Orthorhombic YLuSc2In2O from first principles

YLuSc2In2O was modelled from Y2Sc2In2O (I4/mmm; itself a constructed crystal) by replacing 50% of the Y by Lu in an ordered pattern.

Method
The geometry is from r2SCAN (VASP, 520 eV cutoff) under symmetry constraints. Values from PBEsol (VASP) and the machine-learned potential SevenNet-0 follow a separate relaxation.

Computing times, on virtual CPUs of a shared AMD EPYC server
Method | k-points | One run
r2SCAN (VASP) | 5×6×6 | not given
r2SCAN (GPAW) | 5×6×6 | 71 min on 8 CPUs
PBEsol (VASP) | 5×6×6 | not given
MS-PBEl (VASP) | 5×6×6 | not given
SevenNet-0 | n/a | under 1 s on 1 CPU
One run is the wall time to compute the 14-atom cell from scratch, at fixed geometry with those k-points, plus any analysis of its bands, orbitals and charges, which differs between methods.

The density of states is a broadened average over interpolated bands, and can be 20% or more from the value at the Fermi level itself.

Structure
The crystal is orthorhombic, Cmcm (No. 63), with a = 6.241 Å, b = 15.848 Å, c = 6.242 Å. Its sites are O 4c (0, 0.2478, 3/4); Sc 8d (1/4, 1/4, 0); Lu 4c (0, 0.0872, 3/4); Y 4c (0, 0.5847, 1/4); In 4c (0, 0.1141, 1/4), 4c (0, 0.3837, 1/4).

Stability
At 0 K, SevenNet-0 finds no imaginary vibration in a supercell of 56 atoms.

Properties
Property | r2SCAN | PBEsol | SevenNet-0
Formation energy (eV/atom) | −1.355 | −1.243 | −1.207
Volume per atom (Å³) | 22.05 | 21.32 | 22.65
Bulk modulus (GPa) | n/a | n/a | 73
Density of states within 0.4 eV of E_F (states/eV per atom) | 0.47 | 0.56 | n/a

It has no band gap in r2SCAN, and the states at the Fermi level are mainly Sc d and Y d.